Relaxed structures: Pm-3m LaPb3(110) on Fm-3m Al(110)

1 cell of LaPb3(110) on 3 of Al(110), with [001] along [1-1-2]; the film is strained by −1.0% and −1.0% in the plane and +1.3% along its normal. The learned potential PET-MAD placed the film on the substrate, for up to three pairs of terminations. DFT then relaxed up to 6 Å on each side of the interface, with the rest of the substrate held and the rest of the film rigid, and the same atoms of each slab alone.

The interface (27 Al, 4 La and 12 Pb atoms), relaxed in r2SCAN+rVV10:
43
Lattice="2.8127 3.9777 0 -5.6254 3.9777 0 0 0 40.32" pbc="T T F"
Al 0 0.001 7.389
Al -2.813 3.978 7.389
Al 0 3.978 7.389
Al -1.407 1.988 8.708
Al 1.405 1.988 8.708
Al -1.407 5.965 8.708
Al -5.624 3.976 10.181
Al -2.812 3.976 10.181
Al 0.001 3.976 10.181
Al -1.405 1.987 11.55
Al -4.218 5.965 11.55
Al -1.405 5.965 11.55
Al 0 0 12.991
Al -2.813 3.978 12.991
Al 0 3.978 12.991
Al -1.405 1.985 14.412
Al 1.407 1.989 14.405
Al -1.408 5.972 14.412
Al 0.001 0.002 15.807
Al -2.822 3.984 15.783
Al 0.011 3.975 15.782
Al -1.392 2.017 17.211
Al 1.408 1.991 17.248
Al -1.419 5.944 17.211
Al -2.867 3.946 18.511
Al 0.056 4.014 18.509
Al 0.001 0.003 18.558
La 1.408 1.994 20.782
Pb -1.402 3.988 20.923
Pb -1.373 1.014 22.555
Pb -1.433 6.961 22.559
Pb 1.41 2 24.323
La -1.402 3.987 24.333
Pb -1.399 1.003 26.08
Pb -4.216 2.998 26.076
La 1.412 2 27.842
Pb -1.399 3.991 27.841
Pb -1.383 0.995 29.607
Pb -4.223 3.006 29.597
La -1.403 3.991 31.221
Pb -4.213 5.974 31.572
Pb -1.321 0.954 33.045
Pb -4.28 3.039 33.031

The strained slab of Pm-3m LaPb3(110) alone (4 La and 12 Pb atoms), relaxed in r2SCAN+rVV10:
16
Lattice="2.8127 3.9777 0 -5.6254 3.9777 0 0 0 25.6" pbc="T T F"
Pb -1.398 3.989 6.621
La 1.416 2.002 7.094
Pb -1.497 1.078 8.389
Pb -4.114 2.928 8.399
La -1.392 3.987 10.272
Pb -4.205 5.978 10.368
Pb -1.389 1.002 12.006
Pb -4.207 2.997 12.002
Pb -1.389 3.989 13.767
La -4.204 5.976 13.768
Pb -1.373 0.993 15.533
Pb -4.213 3.004 15.523
La -1.393 3.989 17.147
Pb -4.203 5.972 17.498
Pb -1.311 0.953 18.971
Pb -4.27 3.038 18.956

The interface (27 Al, 4 La and 12 Pb atoms), relaxed in r2SCAN+rVV10:
43
Lattice="2.8127 3.9777 0 -5.6254 3.9777 0 0 0 40.32" pbc="T T F"
Al 0 0.001 7.177
Al -2.813 3.978 7.177
Al 0 3.978 7.177
Al -1.407 1.988 8.496
Al 1.405 1.988 8.496
Al -1.407 5.965 8.496
Al -5.624 3.976 9.969
Al -2.812 3.976 9.969
Al 0.001 3.976 9.969
Al -1.405 1.987 11.339
Al -4.218 5.965 11.339
Al -1.405 5.965 11.339
Al 0 0 12.779
Al -2.813 3.978 12.779
Al 0 3.978 12.779
Al -1.408 1.99 14.2
Al 1.395 1.996 14.209
Al -1.414 5.963 14.171
Al -0.019 0.034 15.647
Al -2.833 3.973 15.55
Al -0.006 3.993 15.612
Al -1.454 5.956 16.905
Al -1.412 2.033 17.043
Al 1.399 2.028 17.039
Al -2.902 3.911 18.255
Al 0.042 4.002 18.425
Al -0.064 0.219 18.542
Pb -1.725 5.855 19.977
La -1.453 2.527 21.072
Pb -4.34 4.695 21.305
Pb 1.418 3.535 22.991
Pb -1.33 5.465 23.134
Pb -1.361 2.52 24.749
La -4.193 4.508 24.821
Pb 1.424 3.508 26.546
Pb -1.383 5.49 26.55
Pb -4.178 4.486 28.233
La -1.367 2.493 28.277
Pb -1.396 5.497 29.999
Pb 1.296 3.598 30.093
La -4.172 4.48 31.588
Pb -1.377 2.485 32.177
Pb 1.477 3.458 33.247

The strained slab of Pm-3m LaPb3(110) alone (4 La and 12 Pb atoms), relaxed in r2SCAN+rVV10:
16
Lattice="2.8127 3.9777 0 -5.6254 3.9777 0 0 0 26.88" pbc="T T F"
Pb -1.513 5.547 6.77
Pb -4.308 4.538 7.758
La -1.38 2.477 8.355
Pb -1.479 5.534 9.923
Pb 1.406 3.492 10.009
Pb -1.368 2.47 11.743
La -4.18 4.46 11.711
Pb 1.403 3.496 13.444
Pb -1.404 5.478 13.448
Pb -4.199 4.474 15.131
La -1.388 2.481 15.175
Pb -1.417 5.485 16.897
Pb 1.275 3.586 16.991
La -4.193 4.468 18.486
Pb -1.398 2.473 19.075
Pb 1.456 3.446 20.145

The interface (27 Al, 4 La and 12 Pb atoms), relaxed in r2SCAN+rVV10:
43
Lattice="2.8127 3.9777 0 -5.6254 3.9777 0 0 0 40.32" pbc="T T F"
Al 0 0.001 7.31
Al -2.813 3.978 7.31
Al 0 3.978 7.31
Al -1.407 1.988 8.629
Al 1.405 1.988 8.629
Al -1.407 5.965 8.629
Al -5.624 3.976 10.102
Al -2.812 3.976 10.102
Al 0.001 3.976 10.102
Al -1.405 1.987 11.472
Al -4.218 5.965 11.472
Al -1.405 5.965 11.472
Al 0 0 12.912
Al -2.813 3.978 12.912
Al 0 3.978 12.912
Al -1.408 1.982 14.332
Al 1.399 1.988 14.339
Al -1.393 5.964 14.332
Al -2.812 3.989 15.716
Al 0 3.973 15.736
Al -2.809 7.95 15.706
Al -1.361 5.971 17.143
Al -1.42 1.98 17.152
Al 1.388 1.999 17.163
Al -2.828 7.922 18.44
Al -2.759 4.064 18.492
Al -0.032 3.938 18.599
Pb -1.36 1.541 20.657
Pb -4.226 3.544 20.909
Pb 1.437 2.504 22.393
La -1.345 4.498 22.612
Pb -1.304 1.484 24.311
Pb -4.134 3.477 24.369
La 1.489 2.488 26.059
Pb -1.322 4.479 26.058
Pb -1.327 1.498 27.817
Pb -4.134 3.48 27.821
Pb 1.49 2.492 29.417
La -1.329 4.475 29.533
Pb -1.45 1.579 31.448
Pb -4.03 3.403 31.438
La 1.482 2.492 32.656
Pb -1.332 4.474 33.201

The strained slab of Pm-3m LaPb3(110) alone (4 La and 12 Pb atoms), relaxed in r2SCAN+rVV10:
16
Lattice="2.8127 3.9777 0 -5.6254 3.9777 0 0 0 25.6" pbc="T T F"
Pb -1.235 1.375 6.676
Pb -4.206 3.475 6.683
Pb 1.497 2.427 8.157
La -1.315 4.415 8.455
Pb -1.303 1.425 10.107
Pb -4.138 3.429 10.11
La 1.497 2.428 11.843
Pb -1.314 4.418 11.842
Pb -1.319 1.437 13.601
Pb -4.126 3.419 13.605
Pb 1.498 2.432 15.201
La -1.321 4.415 15.317
Pb -1.442 1.519 17.232
Pb -4.022 3.343 17.222
La 1.49 2.431 18.439
Pb -1.324 4.414 18.985
